Relaxed structures: Re(0001) on Al-ended LiAlO2(101) (γ-LiAlO2 structure)

The metal film is strained to fit the substrate, and the learned potential PET-MAD placed it. DFT then relaxed the substrate's upper half and the film's two nearest planes, with the rest of the film rigid.

The interface (24 Al, 24 Li, 48 O and 52 Re atoms), relaxed in r2SCAN+rVV10:
148
Lattice="8.0807 -5.1427 0 8.0807 5.1427 0 0 0 31.1623" pbc="T T F"
Li 9.584 -2.562 5.5
Li 9.584 2.581 5.5
O 8.495 -3.87 6.081
O 8.495 1.273 6.081
Li 8.352 -0.589 6.254
Li 8.352 4.554 6.254
O 2.056 -1.148 6.477
O 10.137 -1.148 6.477
Li 2.047 0.66 6.793
Li 10.128 0.66 6.793
Li 5.678 -0.898 7.146
Li 13.758 -0.898 7.146
O 5.776 1.044 7.212
O 13.856 1.044 7.212
Al 7.399 -3.447 7.369
Al 7.399 1.695 7.369
O 7.33 -1.665 7.586
O 7.33 3.477 7.586
Al 2.741 -1.69 7.976
Al 10.822 -1.69 7.976
O 3.009 1.705 7.983
O 11.09 1.705 7.983
O 4.24 -0.852 8.418
O 12.321 -0.852 8.418
Al 4.511 0.915 8.41
Al 12.592 0.915 8.41
O 8.052 -4.273 8.824
O 8.052 0.87 8.824
Al 8.032 -0.891 9.026
Al 8.032 4.252 9.026
O 9.645 -1.52 9.306
O 9.645 3.623 9.306
Li 9.677 -3.51 9.478
Li 9.677 1.633 9.478
Li 5.18 -1.602 9.969
Li 13.261 -1.602 9.969
O 5.033 1.492 9.987
O 13.114 1.492 9.987
Li 6.842 -4.16 10.406
O 6.989 -1.081 10.438
Li 6.842 0.983 10.406
O 6.989 4.062 10.438
Li 2.348 -0.959 10.96
Li 10.429 -0.959 10.96
O 2.381 1.067 11.124
O 10.461 1.067 11.124
Al 4.003 1.671 11.402
Al 12.084 1.671 11.402
O 4.001 -1.714 11.596
O 12.069 -1.715 11.633
O 7.759 -3.438 11.984
Al 7.548 -1.693 11.986
O 7.747 1.719 11.99
Al 7.544 3.473 11.999
Al 9.253 -4.249 12.392
O 9.027 -0.857 12.441
Al 9.24 0.896 12.393
O 9.038 4.283 12.434
O 4.731 0.857 12.771
O 12.807 0.875 12.774
Al 4.723 -0.889 12.958
Al 12.795 -0.868 12.982
O 6.343 -1.49 13.271
O 6.33 3.665 13.283
Li 6.305 1.637 13.527
Li 6.295 -3.48 13.636
Li 10.056 -1.642 13.848
O 9.921 -3.643 13.899
Li 9.999 3.502 13.884
O 9.814 1.467 13.958
O 3.703 -1.071 14.385
O 11.78 -0.966 14.437
Li 11.658 1.004 14.42
Li 3.581 0.928 14.454
Li 7.285 -0.933 14.8
Li 7.154 4.226 14.91
O 7.18 0.945 15.211
O 7.423 -4.174 15.254
Al 9.033 -3.536 15.406
Al 8.772 1.672 15.367
O 8.868 -1.767 15.499
O 8.705 3.418 15.465
O 12.997 1.814 15.582
O 4.646 1.866 15.712
Al 4.284 -1.751 15.882
Al 12.381 -1.618 15.928
O 13.815 -0.759 16.527
Al 5.922 0.985 16.486
Al 14.233 0.992 16.466
O 1.853 0.704 16.638
O 5.384 -0.679 16.722
O 9.493 0.85 16.742
Al 9.433 -0.868 16.844
Al 9.522 4.148 16.812
O 10.98 3.161 16.903
O 11.146 -1.377 17.208
Re 14.238 -0.7 18.629
Re 9.255 0.971 18.921
Re 11.118 2.901 18.947
Re 7.993 -3.833 19.027
Re 5.496 -3.054 19.009
Re 7.435 -1.146 18.992
Re 4.967 -0.336 18.953
Re 2.374 0.528 18.984
Re 6.816 1.617 18.965
Re 4.353 2.414 18.976
Re 9.959 -1.943 19.086
Re 11.751 0.085 19.052
Re 8.474 3.682 19.143
Re 5.828 2.917 21.032
Re 7.023 -2.611 21.128
Re 4.519 -1.824 21.14
Re 2.06 -1.029 21.126
Re 8.905 -0.663 21.092
Re 6.406 0.117 21.111
Re 13.262 0.529 21.072
Re 3.94 0.925 21.104
Re 10.763 1.325 21.149
Re 9.523 -3.436 21.16
Re 11.419 -1.451 21.178
Re 15.699 -0.222 21.172
Re 8.302 2.086 21.241
Re 8.019 -3.863 23.435
Re 5.533 -3.072 23.435
Re 9.884 -1.885 23.435
Re 7.397 -1.094 23.435
Re 14.235 -0.698 23.435
Re 4.911 -0.303 23.435
Re 11.749 0.093 23.435
Re 2.425 0.488 23.435
Re 9.262 0.884 23.435
Re 6.776 1.675 23.435
Re 4.289 2.466 23.435
Re 11.127 2.862 23.435
Re 8.641 3.653 23.435
Re 9.469 -3.467 25.66
Re 6.983 -2.676 25.66
Re 4.497 -1.885 25.66
Re 11.334 -1.489 25.66
Re 2.01 -1.094 25.66
Re 8.848 -0.698 25.66
Re 6.361 0.093 25.66
Re 13.199 0.488 25.66
Re 3.875 0.884 25.66
Re 10.713 1.28 25.66
Re 8.226 2.071 25.66
Re 5.74 2.862 25.66
Re 7.605 4.84 25.66

The substrate's slab alone (24 Al, 24 Li and 48 O atoms), relaxed in r2SCAN+rVV10:
96
Lattice="8.0807 -5.1427 0 8.0807 5.1427 0 0 0 31.1623" pbc="T T F"
Li 9.584 -2.562 5.5
Li 9.584 2.581 5.5
O 8.495 -3.87 6.081
O 8.495 1.273 6.081
Li 8.352 -0.589 6.254
Li 8.352 4.554 6.254
O 2.056 -1.148 6.477
O 10.137 -1.148 6.477
Li 2.047 0.66 6.793
Li 10.128 0.66 6.793
Li 5.678 -0.898 7.146
Li 13.758 -0.898 7.146
O 5.776 1.044 7.212
O 13.856 1.044 7.212
Al 7.399 -3.447 7.369
Al 7.399 1.695 7.369
O 7.33 -1.665 7.586
O 7.33 3.477 7.586
Al 2.741 -1.69 7.976
Al 10.822 -1.69 7.976
O 3.009 1.705 7.983
O 11.09 1.705 7.983
O 4.24 -0.852 8.418
O 12.321 -0.852 8.418
Al 4.511 0.915 8.41
Al 12.592 0.915 8.41
O 8.052 -4.273 8.824
O 8.052 0.87 8.824
Al 8.032 -0.891 9.026
Al 8.032 4.252 9.026
O 9.645 -1.52 9.306
O 9.645 3.623 9.306
Li 9.677 -3.51 9.478
Li 9.677 1.633 9.478
Li 5.18 -1.602 9.969
Li 13.261 -1.602 9.969
O 5.033 1.492 9.987
O 13.114 1.492 9.987
Li 6.842 -4.16 10.406
O 6.989 -1.081 10.438
Li 6.842 0.983 10.406
O 6.989 4.062 10.438
Li 2.348 -0.959 10.96
Li 10.429 -0.959 10.96
O 2.381 1.067 11.124
O 10.461 1.067 11.124
Al 4.003 1.671 11.402
Al 12.084 1.671 11.402
O 3.991 -1.72 11.627
O 12.072 -1.72 11.627
O 7.774 -3.423 11.934
O 7.776 1.72 11.932
Al 7.569 -1.668 11.979
Al 7.57 3.475 11.978
Al 9.25 -4.248 12.403
O 9.054 -0.861 12.438
Al 9.25 0.894 12.403
O 9.054 4.282 12.439
O 4.701 0.85 12.793
O 12.782 0.849 12.792
Al 4.706 -0.908 13.012
Al 12.786 -0.909 13.012
O 6.343 -1.497 13.233
O 6.344 3.646 13.232
Li 6.37 -3.51 13.308
Li 6.367 1.634 13.308
Li 10.038 -1.656 13.903
Li 10.038 3.486 13.903
O 9.813 -3.661 13.963
O 9.812 1.478 13.965
Li 3.499 0.971 14.429
Li 11.581 0.971 14.424
O 3.714 -1.075 14.466
O 11.795 -1.075 14.466
Li 7.179 -1.131 14.928
Li 7.181 4.01 14.925
O 7.167 -3.968 14.976
O 7.157 1.18 14.96
Al 8.793 -3.452 15.403
Al 8.784 1.691 15.399
O 8.855 -1.703 15.576
O 8.853 3.44 15.574
O 4.496 1.725 15.89
O 12.586 1.723 15.878
Al 5.864 0.764 15.991
Al 13.946 0.76 15.994
Al 4.285 -1.698 16.061
Al 12.361 -1.694 16.066
O 5.837 -0.896 16.302
O 13.916 -0.898 16.306
Al 1.647 -0.757 16.728
Al 9.718 -0.749 16.732
O 9.192 -4.312 16.826
O 9.16 0.833 16.834
O 3.114 -1.331 17.256
O 11.195 -1.307 17.259

The substrate's slab alone (24 Al, 24 Li and 48 O atoms), relaxed in r2SCAN+rVV10:
96
Lattice="8.0807 -5.1427 0 8.0807 5.1427 0 0 0 31.1623" pbc="T T F"
Li 9.584 -2.562 5.5
Li 9.584 2.581 5.5
O 8.495 -3.87 6.081
O 8.495 1.273 6.081
Li 8.352 -0.589 6.254
Li 8.352 4.554 6.254
O 2.056 -1.148 6.477
O 10.137 -1.148 6.477
Li 2.047 0.66 6.793
Li 10.128 0.66 6.793
Li 5.678 -0.898 7.146
Li 13.758 -0.898 7.146
O 5.776 1.044 7.212
O 13.856 1.044 7.212
Al 7.399 -3.447 7.369
Al 7.399 1.695 7.369
O 7.33 -1.665 7.586
O 7.33 3.477 7.586
Al 2.741 -1.69 7.976
Al 10.822 -1.69 7.976
O 3.009 1.705 7.983
O 11.09 1.705 7.983
O 4.24 -0.852 8.418
O 12.321 -0.852 8.418
Al 4.511 0.915 8.41
Al 12.592 0.915 8.41
O 8.052 -4.273 8.824
O 8.052 0.87 8.824
Al 8.032 -0.891 9.026
Al 8.032 4.252 9.026
O 9.645 -1.52 9.306
O 9.645 3.623 9.306
Li 9.677 -3.51 9.478
Li 9.677 1.633 9.478
Li 5.18 -1.602 9.969
Li 13.261 -1.602 9.969
O 5.033 1.492 9.987
O 13.114 1.492 9.987
Li 6.842 -4.16 10.406
O 6.989 -1.081 10.438
Li 6.842 0.983 10.406
O 6.989 4.062 10.438
Li 2.348 -0.959 10.96
Li 10.429 -0.959 10.96
O 2.381 1.067 11.124
O 10.461 1.067 11.124
Al 4.003 1.671 11.402
Al 12.084 1.671 11.402
O 3.99 -1.72 11.621
O 12.071 -1.72 11.621
O 7.775 -3.423 11.936
O 7.775 1.719 11.936
Al 7.569 -1.664 11.98
Al 7.569 3.478 11.98
Al 9.25 -4.252 12.404
O 9.059 -0.864 12.426
Al 9.25 0.891 12.404
O 9.059 4.278 12.426
O 4.697 0.849 12.797
O 12.777 0.849 12.797
Al 4.698 -0.911 13.009
Al 12.779 -0.911 13.009
O 6.336 -1.492 13.225
O 6.336 3.651 13.225
Li 6.371 -3.526 13.283
Li 6.371 1.617 13.283
Li 10.017 -1.641 13.913
Li 10.017 3.502 13.913
O 9.802 -3.681 13.975
O 9.802 1.462 13.975
Li 3.493 0.965 14.426
Li 11.574 0.965 14.426
O 3.705 -1.086 14.46
O 11.786 -1.086 14.46
O 7.117 -3.696 15.026
Li 7.044 -1.596 15.017
O 7.117 1.447 15.026
Li 7.044 3.547 15.017
Al 8.812 -3.441 15.426
Al 8.812 1.701 15.426
O 8.882 -1.691 15.581
O 8.882 3.452 15.581
O 4.474 1.71 15.897
O 12.555 1.711 15.897
Al 5.866 0.767 15.96
Al 13.947 0.767 15.96
Al 4.266 -1.702 16.061
Al 12.347 -1.702 16.061
O 5.831 -0.893 16.265
O 13.911 -0.893 16.265
Al 1.644 -0.741 16.746
Al 9.725 -0.741 16.746
O 9.148 -4.312 16.853
O 9.148 0.83 16.853
O 3.125 -1.293 17.269
O 11.206 -1.293 17.269

The strained film alone (52 Re atoms), relaxed in r2SCAN+rVV10:
52
Lattice="8.0807 -5.1427 0 8.0807 5.1427 0 0 0 31.1623" pbc="T T F"
Re 8.522 -2.927 19.55
Re 6.035 -2.136 19.55
Re 12.873 -1.74 19.55
Re 3.549 -1.344 19.55
Re 10.386 -0.949 19.55
Re 1.063 -0.553 19.55
Re 7.9 -0.158 19.55
Re 14.738 0.238 19.55
Re 5.414 0.634 19.55
Re 12.251 1.029 19.55
Re 2.927 1.425 19.55
Re 9.765 1.82 19.55
Re 7.279 2.611 19.55
Re 8.135 -4.48 21.675
Re 10 -2.502 21.675
Re 7.513 -1.711 21.675
Re 5.027 -0.92 21.675
Re 11.864 -0.524 21.675
Re 2.54 -0.128 21.675
Re 9.378 0.267 21.675
Re 6.892 1.058 21.675
Re 13.729 1.454 21.675
Re 4.405 1.849 21.675
Re 11.243 2.245 21.675
Re 8.756 3.036 21.675
Re 6.27 3.827 21.675
Re 8.518 -2.928 23.984
Re 6.031 -2.137 23.984
Re 12.869 -1.742 23.984
Re 3.545 -1.346 23.984
Re 10.383 -0.95 23.984
Re 1.059 -0.555 23.984
Re 7.896 -0.159 23.984
Re 14.734 0.236 23.984
Re 5.41 0.632 23.984
Re 12.247 1.027 23.984
Re 2.923 1.423 23.984
Re 9.761 1.819 23.984
Re 7.274 2.61 23.984
Re 8.103 -4.511 26.209
Re 9.968 -2.533 26.209
Re 7.482 -1.742 26.209
Re 4.995 -0.951 26.209
Re 11.833 -0.555 26.209
Re 2.509 -0.159 26.209
Re 9.346 0.236 26.209
Re 6.86 1.028 26.209
Re 13.698 1.423 26.209
Re 4.374 1.819 26.209
Re 11.211 2.214 26.209
Re 8.725 3.005 26.209
Re 6.239 3.797 26.209
